Relaxed point defects in MgSiSb2 (I-42d)

Each is one defect in a periodic cell, named by the atoms that it adds and removes. Nearby atoms may have rearranged, and its site needn't be the most stable one. Unless it was free, the lattice is the bulk crystal's, which may come from another functional.

One interstitial Si atom (Mg12Sb24Si13, charge +4), relaxed in r2SCAN:
49
Lattice="-9.5914 3.1971 -5.9075 -3.1971 9.5914 5.9075 3.1971 9.5914 -5.9075" pbc="T T T"
Mg -6.358 12.738 -11.746
Mg -6.381 9.538 -8.918
Mg -6.44 16.03 -8.833
Sb -4.823 11.399 -7.504
Sb -8.121 7.923 -7.416
Sb -7.99 14.165 -7.383
Mg -3.115 9.769 -6.073
Si -6.367 12.76 -5.963
Si -6.623 6.473 -5.937
Si -0.017 12.813 -5.855
Mg -9.567 15.921 -5.905
Si -3.184 6.391 -5.617
Sb -5.049 8.127 -4.664
Sb -4.923 14.336 -4.529
Sb -7.79 17.589 -4.511
Sb -7.851 4.833 -4.396
Sb 1.403 7.985 -4.373
Sb -7.675 11.134 -4.436
Sb -1.414 11.187 -4.408
Si -6.358 15.956 -3.175
Si -6.409 3.238 -3.002
Mg -9.566 12.68 -3.012
Mg -3.158 12.825 -2.968
Si -0.021 9.584 -2.941
Mg -3.18 6.407 -2.832
Si -6.333 9.644 -2.831
Sb -4.78 4.569 -1.503
Sb -7.945 8.161 -1.484
Sb -11.164 11.023 -1.463
Sb -1.483 14.527 -1.499
Sb -7.993 14.782 -1.451
Sb -1.623 8.228 -1.422
Sb -4.692 11.027 -1.449
Sb -4.775 17.188 -1.438
Sb -1.628 1.749 -1.315
Si -9.563 9.581 -0.06
Mg -6.54 12.6 -0.123
Mg -6.332 6.405 -0.026
Si -3.011 15.901 0.011
Mg -0.054 6.445 0.098
Si -3.227 9.6 0.117
Sb -4.556 14.202 1.264
Sb -1.816 4.824 1.514
Sb -8.24 11.159 1.505
Sb -1.811 11.251 1.549
Sb -4.665 7.99 1.56
Si -3.176 6.434 2.971
Mg -6.379 9.717 2.98
Si -3.256 12.699 3.113

One interstitial Si atom (Mg12Sb24Si13, charge +2), relaxed in r2SCAN:
49
Lattice="-9.5914 3.1971 -5.9075 -3.1971 9.5914 5.9075 3.1971 9.5914 -5.9075" pbc="T T T"
Mg -6.252 9.721 -8.667
Sb -7.836 14.103 -7.477
Sb -8.033 7.812 -7.336
Sb -4.636 11.445 -7.283
Si -6.377 6.402 -5.894
Mg -9.596 9.678 -5.853
Si -6.3 12.81 -5.871
Mg -3.15 9.587 -5.785
Sb 1.438 7.919 -4.502
Sb -7.922 17.562 -4.512
Sb -7.807 4.804 -4.445
Sb -5.011 8.013 -4.396
Sb -7.755 11.238 -4.434
Sb -1.32 11.164 -4.374
Sb -4.961 14.487 -4.42
Si -6.356 3.233 -2.987
Mg -9.555 6.441 -3.007
Mg -3.187 6.435 -2.95
Mg -9.51 12.849 -2.972
Mg -3.186 12.786 -2.989
Si -6.452 16.011 -2.966
Si 0.067 9.523 -2.941
Si -6.417 9.615 -2.939
Sb -11.176 11.048 -1.583
Sb -1.638 1.738 -1.486
Sb -4.749 4.609 -1.498
Sb -8.021 8.202 -1.465
Sb -1.582 8.198 -1.471
Sb -4.791 11.031 -1.502
Sb -1.573 14.625 -1.531
Sb -4.85 17.496 -1.544
Sb -7.967 14.602 -1.434
Mg 0.078 12.618 -0.24
Mg -6.363 6.424 -0.062
Si -9.668 9.632 -0.065
Si -3.267 16.025 -0.118
Si -3.192 3.177 -0.017
Si -3.179 9.646 -0.05
Mg -12.738 12.785 -0.049
Mg -6.393 12.762 -0.002
Sb -1.769 4.786 1.429
Sb -4.578 8.03 1.414
Sb -8.241 11.183 1.429
Sb -1.757 11.248 1.473
Sb -4.594 14.414 1.456
Si -1.337 14.448 1.464
Mg -6.403 9.611 2.838
Si -3.153 6.425 2.856
Si -3.231 12.775 2.976

One interstitial Si atom (Mg12Sb24Si13, charge +3, atomic moments summing to 0.4 μB), relaxed in r2SCAN:
49
Lattice="-9.5914 3.1971 -5.9075 -3.1971 9.5914 5.9075 3.1971 9.5914 -5.9075" pbc="T T T"
Mg -6.376 12.759 -11.734
Mg -6.386 9.538 -8.908
Mg -6.421 16.019 -8.838
Sb -4.813 11.36 -7.465
Sb -8.068 7.877 -7.386
Sb -7.984 14.159 -7.404
Mg -3.141 9.686 -6.01
Si -6.374 12.755 -5.964
Si -6.547 6.446 -5.9
Si -0.002 12.807 -5.858
Mg -9.555 15.936 -5.935
Si -3.181 6.413 -5.725
Sb -5.02 8.06 -4.52
Sb -4.915 14.331 -4.537
Sb -7.79 17.586 -4.508
Sb -7.831 4.815 -4.383
Sb 1.401 7.974 -4.387
Sb -7.737 11.169 -4.445
Sb -1.406 11.175 -4.421
Si -6.346 15.954 -3.169
Si -6.403 3.216 -2.962
Mg -9.608 12.693 -3.006
Mg -3.167 12.795 -2.97
Mg -3.208 6.403 -2.858
Si -0.02 9.571 -2.949
Si -6.391 9.676 -2.858
Sb -4.788 4.575 -1.465
Sb -7.97 8.186 -1.478
Sb -1.531 14.53 -1.489
Sb -8.02 14.72 -1.531
Sb -4.729 17.258 -1.528
Sb -1.606 1.765 -1.353
Sb -1.63 8.214 -1.44
Sb -11.192 11.021 -1.447
Sb -4.741 11.034 -1.444
Mg -6.489 12.703 -0.061
Mg -6.347 6.428 -0.026
Si -9.573 9.606 -0.038
Si -3.075 15.908 0.022
Mg -0.048 6.424 0.059
Si -3.217 9.601 0.075
Sb -4.597 14.3 1.427
Sb -1.805 4.819 1.521
Sb -4.636 7.993 1.533
Sb -8.22 11.191 1.495
Sb -1.78 11.23 1.503
Mg -6.35 9.721 2.933
Si -3.189 6.42 2.978
Si -3.195 12.69 3.076

One interstitial Si atom (Mg12Sb24Si13, charge +1, atomic moments summing to 0.4 μB), relaxed in r2SCAN:
49
Lattice="-9.5914 3.1971 -5.9075 -3.1971 9.5914 5.9075 3.1971 9.5914 -5.9075" pbc="T T T"
Mg -6.232 9.612 -8.77
Sb -4.691 11.424 -7.374
Sb -7.899 14.145 -7.44
Sb -8.088 7.814 -7.342
Si -6.367 6.415 -5.95
Mg -9.475 15.943 -6.018
Mg -3.143 9.597 -5.907
Si -0.007 12.748 -5.882
Si -6.306 12.808 -5.916
Mg -9.517 22.309 -5.877
Mg -9.614 9.672 -5.829
Sb -7.77 4.815 -4.459
Sb 1.406 7.884 -4.46
Sb -4.968 8.022 -4.466
Sb -4.904 14.422 -4.452
Sb -7.774 17.607 -4.515
Sb -1.367 11.136 -4.373
Sb -7.748 11.243 -4.447
Si -6.339 3.228 -3
Mg -9.554 6.418 -3.001
Si -6.373 9.61 -2.99
Mg -3.176 12.763 -2.963
Mg -9.547 12.86 -3.009
Si -6.364 16.004 -3.036
Mg -3.226 6.443 -2.931
Si 0.043 9.519 -2.928
Sb -11.134 11.037 -1.556
Sb -4.818 17.472 -1.596
Sb -4.75 4.588 -1.473
Sb -7.964 8.2 -1.524
Sb -4.807 11.032 -1.49
Sb -7.964 14.635 -1.533
Sb -1.598 14.612 -1.498
Sb -1.636 1.669 -1.371
Sb -1.607 8.201 -1.445
Mg -6.345 6.436 -0.051
Si -9.54 9.641 -0.075
Mg -6.405 12.841 -0.054
Si -3.317 16.004 -0.085
Si -3.192 9.663 -0.024
Sb -8.154 11.244 1.409
Sb -1.791 4.785 1.469
Sb -4.573 8.038 1.451
Sb -1.797 11.299 1.48
Sb -4.654 14.411 1.497
Si -1.515 14.47 1.503
Si -3.166 6.426 2.913
Mg -6.389 9.639 2.867
Si -3.326 12.75 3.018

Mg in place of one Sb atom (Mg13Sb23Si12, charge +1), relaxed in r2SCAN:
48
Lattice="-9.5914 3.1971 -5.9075 -3.1971 9.5914 5.9075 3.1971 9.5914 -5.9075" pbc="T T T"
Mg -6.283 9.609 -8.89
Mg -6.517 16.073 -8.753
Si -3.427 12.733 -8.696
Sb -8.025 7.929 -7.509
Sb -7.91 14.098 -7.389
Sb -4.77 11.19 -7.161
Si -6.566 6.413 -6.05
Si -0.019 12.81 -5.865
Mg -9.52 15.946 -5.946
Si -6.324 19.149 -5.87
Si -6.362 12.711 -5.843
Mg -3.154 9.418 -5.721
Mg -6.879 3.978 -5.217
Sb -4.902 14.362 -4.464
Sb -7.756 17.55 -4.455
Sb -5.126 7.867 -4.431
Sb 1.355 7.909 -4.357
Sb -7.846 11.185 -4.392
Sb -1.389 11.179 -4.392
Mg -3.25 6.352 -2.996
Si -6.396 9.579 -2.984
Mg -9.534 12.907 -2.997
Si -6.269 16.006 -3.016
Si -0.01 9.572 -2.937
Mg -3.161 12.801 -2.916
Sb -4.8 4.515 -1.534
Sb -7.929 8.159 -1.471
Sb -1.68 8.196 -1.516
Sb -4.846 11.028 -1.479
Sb -1.513 14.604 -1.465
Sb -7.975 14.734 -1.539
Sb -4.725 17.437 -1.485
Sb -1.542 1.908 -1.445
Sb -11.037 11.088 -1.405
Mg -0.345 18.964 -0.19
Mg -0.02 6.458 -0.062
Mg -6.505 12.811 -0.058
Mg -6.291 6.354 -0.025
Si -3.227 9.634 -0.018
Si -3.193 15.951 -0.029
Sb -1.793 11.225 1.444
Sb -4.668 14.375 1.393
Sb -1.772 4.858 1.463
Sb -4.6 8.04 1.497
Sb -8.24 11.24 1.567
Si -3.195 12.863 2.877
Si -3.153 6.495 2.992
Mg -6.328 9.682 2.979

Mg in place of one Sb atom (Mg13Sb23Si12, charge +3), relaxed in r2SCAN:
48
Lattice="-9.5914 3.1971 -5.9075 -3.1971 9.5914 5.9075 3.1971 9.5914 -5.9075" pbc="T T T"
Mg -6.305 9.477 -8.901
Mg -6.514 16.086 -8.801
Si -3.253 12.606 -8.66
Sb -8.127 7.892 -7.476
Sb -7.927 14.134 -7.434
Sb -4.881 11.236 -7.26
Si -6.503 6.513 -6.055
Mg -9.541 15.937 -5.964
Si -6.398 12.764 -5.854
Mg -3.162 15.985 -5.854
Si -6.331 19.121 -5.886
Mg -3.11 9.514 -5.803
Mg -6.652 3.913 -5.297
Sb -5.097 7.955 -4.464
Sb -7.745 17.502 -4.469
Sb -7.859 11.202 -4.425
Sb -1.349 11.217 -4.442
Sb -4.92 14.322 -4.412
Sb 1.333 7.871 -4.294
Mg -3.239 6.363 -2.996
Si -6.407 9.62 -2.995
Mg -9.594 12.856 -3.014
Si -6.271 15.987 -3.003
Si -0.023 9.57 -2.933
Mg -3.104 12.786 -2.912
Sb -8.045 14.704 -1.555
Sb -4.851 4.573 -1.474
Sb -7.932 8.154 -1.498
Sb -1.72 8.23 -1.528
Sb -4.837 11.047 -1.512
Sb -4.757 17.403 -1.464
Sb -1.545 1.872 -1.426
Sb -1.519 14.616 -1.446
Sb -11.07 11.095 -1.347
Mg -0.058 6.512 -0.071
Mg -6.462 12.823 -0.088
Si -3.158 3.257 0.032
Si -3.259 9.646 -0.021
Si -3.202 15.935 -0.003
Mg -0.297 19.007 -0.025
Sb -1.796 11.207 1.421
Sb -4.68 14.361 1.42
Sb -1.773 4.917 1.477
Sb -4.606 8.047 1.502
Sb -8.171 11.175 1.535
Si -3.215 12.793 2.863
Si -3.173 6.521 3.022
Mg -6.308 9.623 3.033

Mg in place of one Sb atom (Mg13Sb23Si12, charge -1), loosely relaxed in r2SCAN:
48
Lattice="-9.5914 3.1971 -5.9075 -3.1971 9.5914 5.9075 3.1971 9.5914 -5.9075" pbc="T T T"
Mg -6.329 9.634 -8.959
Si -3.373 12.866 -8.539
Sb -7.97 7.929 -7.46
Sb -7.897 14.134 -7.431
Sb -4.814 11.218 -7.197
Si -6.412 6.473 -5.979
Mg -3.112 9.504 -5.801
Mg -9.603 9.566 -5.849
Si -6.425 12.713 -5.844
Mg 2.996 9.838 -5.675
Mg -7.118 4.209 -4.962
Sb 1.37 7.959 -4.469
Sb -4.915 14.352 -4.505
Sb -7.789 17.55 -4.501
Sb -4.979 7.973 -4.396
Sb -1.342 11.162 -4.39
Sb -7.86 11.187 -4.324
Mg -9.337 5.839 -3.372
Si -6.306 15.99 -3.07
Mg -3.201 12.745 -2.962
Mg -3.228 6.356 -2.918
Si 0.012 9.519 -2.919
Si -6.398 9.555 -2.944
Mg -9.611 12.845 -2.851
Sb -1.604 1.836 -1.587
Sb -8.055 8.058 -1.643
Sb -4.755 17.457 -1.582
Sb -1.597 14.575 -1.519
Sb -7.936 14.718 -1.526
Sb -4.715 4.512 -1.382
Sb -1.621 8.159 -1.433
Sb -4.849 11.002 -1.425
Sb -11.291 11.118 -1.324
Mg -6.36 6.408 -0.091
Si -9.622 9.556 -0.093
Mg 0.044 12.757 -0.108
Si -3.221 15.996 -0.078
Si -3.199 9.612 0.016
Mg -6.477 12.833 -0.002
Si -3.092 3.19 0.076
Sb -8.436 11.348 1.431
Sb -4.637 14.409 1.428
Sb -4.6 7.987 1.462
Sb -1.751 11.227 1.459
Sb -1.652 4.702 1.633
Mg -6.434 9.727 2.787
Si -3.163 12.866 2.905
Si -3.148 6.41 2.969

Mg in place of one Sb atom (Mg13Sb23Si12, charge -3), loosely relaxed in r2SCAN:
48
Lattice="-9.5914 3.1971 -5.9075 -3.1971 9.5914 5.9075 3.1971 9.5914 -5.9075" pbc="T T T"
Mg -6.072 13.203 -10.895
Si -3.62 12.757 -8.926
Mg -6.394 9.347 -8.815
Sb -7.765 14.159 -7.659
Sb -8.149 7.821 -7.261
Sb -4.816 11.115 -7.293
Mg -9.428 15.971 -6.107
Si -6.389 12.681 -5.978
Mg -3.315 9.228 -5.825
Si -7.475 6.302 -5.228
Sb -4.793 14.307 -4.694
Sb -1.41 11.001 -4.548
Sb -7.686 17.497 -4.458
Sb -5.375 7.794 -4.4
Sb 1.509 7.907 -4.435
Sb -7.91 11.249 -4.388
Mg -9.397 6.622 -3.352
Mg -3.075 12.755 -3.077
Si -6.166 15.824 -3.114
Mg -3.352 6.377 -2.966
Si 0.032 9.494 -3.013
Si -6.434 9.647 -2.944
Mg -9.523 12.986 -2.837
Sb -4.828 4.343 -1.645
Sb -1.525 14.606 -1.561
Sb -1.687 8.226 -1.503
Sb -8.048 8.269 -1.463
Sb -4.816 11.118 -1.518
Sb -7.987 15.001 -1.485
Sb -4.713 17.333 -1.538
Sb -1.336 1.6 -1.297
Sb -11.224 11.407 -1.064
Mg -6.237 6.388 -0.271
Si -3.167 3.067 -0.102
Mg -6.482 12.941 -0.146
Si -3.228 9.701 -0.016
Si -3.143 15.919 -0.013
Mg -0.184 6.41 0.054
Si -9.596 9.703 0.067
Mg -9.584 13.508 0.325
Sb -4.64 8.031 1.393
Sb -1.722 11.287 1.418
Sb -2.001 4.818 1.502
Sb -4.659 14.387 1.479
Sb -8.206 11.248 1.632
Si -3.103 6.597 2.998
Mg -6.259 9.631 3.04
Si -3.22 12.786 2.984

Mg in place of one Sb atom (Mg13Sb23Si12, charge +2, atomic moments summing to 0.4 μB), relaxed in r2SCAN:
48
Lattice="-9.5914 3.1971 -5.9075 -3.1971 9.5914 5.9075 3.1971 9.5914 -5.9075" pbc="T T T"
Mg -6.292 9.564 -8.89
Mg -6.53 16.082 -8.756
Si -3.349 12.69 -8.685
Sb -8.067 7.907 -7.502
Sb -7.925 14.111 -7.398
Sb -4.814 11.216 -7.197
Si -6.527 6.46 -6.055
Mg -9.531 15.946 -5.944
Si -6.327 19.14 -5.876
Mg -3.125 9.459 -5.757
Si -6.38 12.735 -5.842
Mg -6.792 3.955 -5.249
Sb -7.755 17.539 -4.456
Sb -5.112 7.909 -4.447
Sb -7.85 11.187 -4.403
Sb -1.376 11.2 -4.412
Sb -4.918 14.347 -4.432
Sb 1.348 7.896 -4.33
Mg -3.234 6.359 -3
Si -6.401 9.595 -2.983
Mg -9.552 12.89 -3.009
Si -6.278 16.005 -3.008
Si -0.016 9.574 -2.937
Mg -3.14 12.798 -2.911
Sb -4.822 4.555 -1.506
Sb -7.93 8.153 -1.477
Sb -1.691 8.207 -1.522
Sb -4.836 11.03 -1.492
Sb -1.512 14.609 -1.457
Sb -7.996 14.711 -1.536
Sb -4.737 17.42 -1.478
Sb -1.551 1.893 -1.446
Sb -11.044 11.087 -1.394
Mg -0.341 18.959 -0.16
Mg -0.031 6.474 -0.065
Mg -6.482 12.804 -0.066
Si -3.194 3.234 0.034
Mg -6.323 6.37 0.022
Si -3.236 9.633 -0.02
Si -3.193 15.944 -0.018
Sb -1.795 11.215 1.434
Sb -4.672 14.367 1.398
Sb -1.772 4.879 1.465
Sb -4.601 8.043 1.502
Sb -8.215 11.215 1.553
Si -3.206 12.828 2.866
Si -3.16 6.503 3
Mg -6.328 9.659 2.99

Mg in place of one Sb atom (Mg13Sb23Si12, charge -2, atomic moments summing to 0.4 μB), loosely relaxed in r2SCAN:
48
Lattice="-9.5914 3.1971 -5.9075 -3.1971 9.5914 5.9075 3.1971 9.5914 -5.9075" pbc="T T T"
Mg -6.086 13.185 -11.018
Si -3.563 12.725 -8.914
Mg -6.365 9.356 -8.793
Sb -7.774 14.164 -7.617
Sb -8.146 7.82 -7.273
Sb -4.787 11.12 -7.274
Si -6.369 12.681 -5.971
Mg -9.422 15.954 -6.049
Si -0.035 12.731 -5.947
Mg -3.321 9.207 -5.811
Si -7.536 6.27 -5.254
Sb -4.789 14.299 -4.664
Sb -1.419 11.011 -4.52
Sb -5.411 7.745 -4.435
Sb 1.529 7.928 -4.398
Sb -7.889 11.24 -4.407
Sb -7.674 17.495 -4.436
Mg -9.405 6.548 -3.325
Si -6.157 15.827 -3.097
Mg -3.342 6.399 -3.012
Si 0.039 9.515 -2.993
Si -6.434 9.62 -2.967
Mg -3.095 12.741 -3.044
Mg -9.504 12.97 -2.876
Sb -4.84 4.414 -1.65
Sb -8.038 8.235 -1.493
Sb -1.703 8.235 -1.522
Sb -4.833 11.091 -1.515
Sb -1.517 14.587 -1.521
Sb -8.005 14.994 -1.51
Sb -4.707 17.341 -1.524
Sb -1.401 1.716 -1.268
Sb -11.192 11.292 -1.178
Mg -6.257 6.405 -0.22
Mg -6.468 12.957 -0.183
Mg -0.161 6.443 0.006
Si -9.574 9.648 0.047
Si -3.228 9.704 -0.011
Si -3.119 15.946 -0.003
Mg -9.558 13.504 0.31
Sb -4.64 8.062 1.439
Sb -1.747 11.281 1.446
Sb -1.945 4.848 1.51
Sb -4.653 14.409 1.451
Sb -8.182 11.236 1.579
Si -3.162 6.573 3.009
Si -3.238 12.822 2.974
Mg -6.276 9.667 3.074

Mg in place of one Sb atom (Mg13Sb23Si12, charge -4, atomic moments summing to 0.3 μB), relaxed in r2SCAN:
48
Lattice="-9.5914 3.1971 -5.9075 -3.1971 9.5914 5.9075 3.1971 9.5914 -5.9075" pbc="T T T"
Mg -6.054 13.259 -10.777
Si -3.607 12.746 -8.92
Mg -6.41 9.334 -8.831
Sb -7.758 14.16 -7.676
Sb -8.18 7.795 -7.302
Sb -4.829 11.101 -7.288
Mg -9.431 15.971 -6.12
Si 0.036 12.622 -6.023
Si -6.411 12.669 -5.977
Mg -3.321 9.208 -5.832
Si -7.478 6.312 -5.248
Sb -4.803 14.306 -4.712
Sb 1.515 7.925 -4.451
Sb -1.431 10.994 -4.543
Sb -7.681 17.508 -4.48
Sb -5.387 7.796 -4.408
Sb -7.933 11.244 -4.378
Mg -9.402 6.637 -3.368
Mg -3.091 12.759 -3.071
Si -6.171 15.84 -3.142
Mg -3.361 6.373 -3.001
Si 0.026 9.492 -3.022
Si -6.449 9.635 -2.933
Mg -9.533 12.999 -2.83
Sb -4.832 4.351 -1.64
Sb -1.531 14.618 -1.564
Sb -4.714 17.368 -1.588
Sb -1.688 8.204 -1.514
Sb -4.817 11.113 -1.51
Sb -7.967 14.992 -1.495
Sb -8.054 8.247 -1.442
Sb -1.304 1.524 -1.192
Sb -11.231 11.471 -1.011
Mg -6.231 6.394 -0.28
Mg -6.46 12.965 -0.12
Mg -0.188 6.386 0.047
Si -3.212 9.691 -0.024
Si -3.155 15.954 -0.033
Si -9.579 9.732 0.063
Mg -9.577 13.523 0.336
Sb -4.624 8.025 1.395
Sb -1.705 11.278 1.402
Sb -2.025 4.806 1.494
Sb -4.628 14.412 1.486
Sb -8.166 11.258 1.64
Si -3.08 6.605 3.005
Mg -6.22 9.644 3.044
Si -3.269 12.712 2.984

Mg in place of one Si atom (Mg13Sb24Si11, charge -2), relaxed in r2SCAN:
48
Lattice="-9.5914 3.1971 -5.9075 -3.1971 9.5914 5.9075 3.1971 9.5914 -5.9075" pbc="T T T"
Mg -6.419 12.775 -11.731
Mg -6.343 9.607 -8.924
Mg -6.473 15.956 -8.878
Sb -4.717 11.367 -7.567
Sb -8.145 14.264 -7.456
Sb -7.986 7.828 -7.407
Mg -3.325 9.65 -5.96
Si -6.408 6.382 -5.936
Mg -9.585 9.609 -5.89
Mg -6.401 12.787 -5.946
Si -0.042 12.798 -5.917
Mg -9.575 15.985 -5.895
Mg -3.181 15.892 -5.772
Sb -1.551 11.246 -4.489
Sb -7.773 4.78 -4.421
Sb -5.007 7.975 -4.443
Sb -7.83 11.059 -4.355
Sb -7.76 17.557 -4.433
Sb 1.335 8.045 -4.348
Sb -4.952 14.415 -4.282
Si -6.302 3.124 -3.056
Mg -3.193 6.394 -2.981
Si -0.129 9.706 -2.984
Mg -9.566 12.7 -2.957
Si -6.471 9.475 -2.922
Mg -3.176 12.871 -2.869
Si -6.313 16.042 -2.916
Si 0.022 15.982 -2.921
Mg -3.204 19.191 -2.933
Sb -4.799 4.606 -1.519
Sb -1.607 8.182 -1.483
Sb -4.769 10.909 -1.541
Sb -7.996 14.614 -1.538
Sb -1.594 1.79 -1.442
Sb -7.989 8.036 -1.404
Sb -11.191 10.999 -1.401
Sb -1.563 14.623 -1.374
Sb -4.815 17.472 -1.371
Mg -6.325 12.804 -0.176
Si -9.551 9.551 -0.004
Si -3.205 9.564 0.015
Si -3.202 16.038 0.032
Sb -8.05 11.193 1.346
Sb -1.806 4.82 1.436
Sb -4.608 14.363 1.448
Sb -4.603 7.983 1.525
Sb -1.771 11.164 1.495
Si -3.19 12.773 2.949

Mg in place of one Si atom (Mg13Sb24Si11, charge -1, atomic moments summing to 0.5 μB), relaxed in r2SCAN:
48
Lattice="-9.5914 3.1971 -5.9075 -3.1971 9.5914 5.9075 3.1971 9.5914 -5.9075" pbc="T T T"
Mg -6.411 12.778 -11.749
Mg -6.403 9.574 -8.954
Sb -4.741 11.354 -7.634
Sb -8.109 14.283 -7.518
Sb -7.996 7.818 -7.403
Si -6.397 6.388 -5.944
Mg -9.595 9.593 -5.891
Mg -3.338 9.675 -5.939
Mg -6.387 12.776 -5.903
Si -0.038 12.794 -5.917
Mg -9.578 15.959 -5.858
Mg -3.158 15.911 -5.777
Sb -1.549 11.266 -4.474
Sb -7.761 4.779 -4.449
Sb -5.005 7.982 -4.446
Sb 1.337 8.051 -4.373
Sb -7.84 11.048 -4.367
Sb -7.739 17.548 -4.431
Sb -4.955 14.464 -4.299
Si -6.293 3.141 -3.069
Mg -9.611 6.388 -3.013
Mg -3.196 6.391 -2.984
Si -0.129 9.682 -2.986
Mg -9.564 12.688 -2.954
Si -6.467 9.48 -2.919
Mg -3.202 12.869 -2.868
Si 0.016 15.974 -2.899
Si -6.319 16.054 -2.876
Mg -3.196 19.189 -2.927
Sb -4.801 4.608 -1.512
Sb -1.615 8.18 -1.478
Sb -4.773 10.908 -1.538
Sb -7.996 14.607 -1.535
Sb -1.594 1.786 -1.441
Sb -7.983 8.048 -1.404
Sb -11.187 10.989 -1.396
Sb -1.582 14.607 -1.371
Sb -4.81 17.489 -1.355
Mg -6.326 12.806 -0.168
Si -9.543 9.559 0.006
Si -3.205 9.567 0.023
Si -3.215 16.032 0.044
Sb -1.824 4.824 1.443
Sb -8.04 11.187 1.356
Sb -4.595 7.983 1.534
Sb -1.778 11.151 1.514
Sb -4.612 14.358 1.456
Si -3.197 12.77 2.954

Sb in place of one Si atom (Mg24Sb49Si23, charge +1), relaxed in r2SCAN:
96
Lattice="-9.5914 -9.5914 -5.9075 -9.5914 9.5914 5.9075 -6.3942 6.3942 -11.815" pbc="T T T"
Sb -14.172 -1.617 -16.288
Mg -15.923 0.043 -14.858
Sb -14.276 -4.742 -13.47
Sb -20.787 1.788 -13.307
Sb -14.385 1.786 -13.293
Mg -12.755 0.032 -11.833
Si -15.985 3.186 -11.815
Si -9.599 3.192 -11.834
Mg -12.807 6.351 -11.813
Sb -20.936 4.774 -10.38
Sb -8.205 4.811 -10.377
Sb -11.042 7.997 -10.365
Sb -10.996 -4.79 -10.333
Sb -17.39 1.584 -10.345
Sb -10.991 1.612 -10.331
Sb -14.59 4.773 -10.322
Sb -17.4 7.978 -10.326
Sb -14.447 -1.491 -10.159
Mg -6.453 3.143 -8.96
Si -9.59 0.004 -8.861
Mg -19.174 3.187 -8.859
Mg -12.781 3.202 -8.853
Si -22.318 6.403 -8.923
Si -15.99 6.381 -8.852
Si -9.649 6.378 -8.914
Mg -19.189 9.583 -8.86
Mg -12.807 9.592 -8.857
Mg -12.736 -3.254 -8.764
Si -15.996 0.059 -8.791
Sb -8.101 7.932 -7.56
Sb -11.193 -7.803 -7.389
Sb -11.176 -1.387 -7.36
Sb -7.984 1.402 -7.39
Sb -17.589 4.977 -7.376
Sb -11.181 4.988 -7.367
Sb -20.788 7.793 -7.378
Sb -14.389 7.79 -7.391
Sb -17.587 11.373 -7.386
Sb -17.569 -1.389 -7.341
Sb -14.371 1.447 -7.341
Mg -9.578 -3.197 -5.906
Si -12.794 -0.003 -5.886
Si -6.392 -0.007 -5.906
Mg -9.621 3.148 -5.928
Mg -22.345 3.167 -5.88
Mg -15.996 3.217 -5.872
Si -19.181 6.393 -5.905
Si -12.794 6.393 -5.904
Sb -6.392 6.39 -5.908
Mg -15.99 9.576 -5.919
Mg -9.633 9.615 -5.882
Si -12.79 12.787 -5.928
Sb -11.397 -4.791 -4.453
Sb -14.179 11.172 -4.458
Sb -14.198 -1.604 -4.42
Sb -7.8 -1.599 -4.426
Sb -17.786 1.602 -4.419
Sb -11.39 1.588 -4.414
Sb -4.997 1.602 -4.431
Sb -14.19 4.804 -4.417
Sb -17.781 7.993 -4.43
Sb -11.391 7.986 -4.424
Sb -7.941 4.686 -4.257
Si -12.785 -3.201 -2.952
Si -6.394 -3.203 -2.956
Mg -15.99 0.002 -2.953
Mg -9.597 -0.015 -2.956
Mg -3.201 -0.002 -2.953
Mg -15.989 6.399 -2.953
Si -6.393 3.137 -2.888
Si -19.186 3.202 -2.947
Si -12.788 3.2 -2.949
Mg -9.643 6.453 -2.858
Si -12.79 9.593 -2.946
Sb -11.181 -1.806 -1.486
Sb -4.801 -1.796 -1.49
Sb -14.382 1.788 -1.486
Sb -17.583 4.607 -1.483
Sb -11.203 4.588 -1.454
Sb -14.388 8.182 -1.477
Sb -11.181 10.992 -1.483
Sb -8.022 1.753 -1.44
Sb -4.819 4.588 -1.447
Mg -12.766 0.002 -0.029
Si -15.974 3.202 -0.019
Si -9.603 3.188 0.022
Si -3.201 3.181 0
Mg -12.798 6.396 0.008
Mg -6.402 6.39 0.032
Si -9.599 9.598 0.019
Sb -14.582 4.789 1.477
Sb -8.201 4.793 1.484
Sb -11.006 7.991 1.478
Si -9.603 6.393 2.957
Sb -7.996 7.796 4.416
Mg -9.588 9.588 5.88
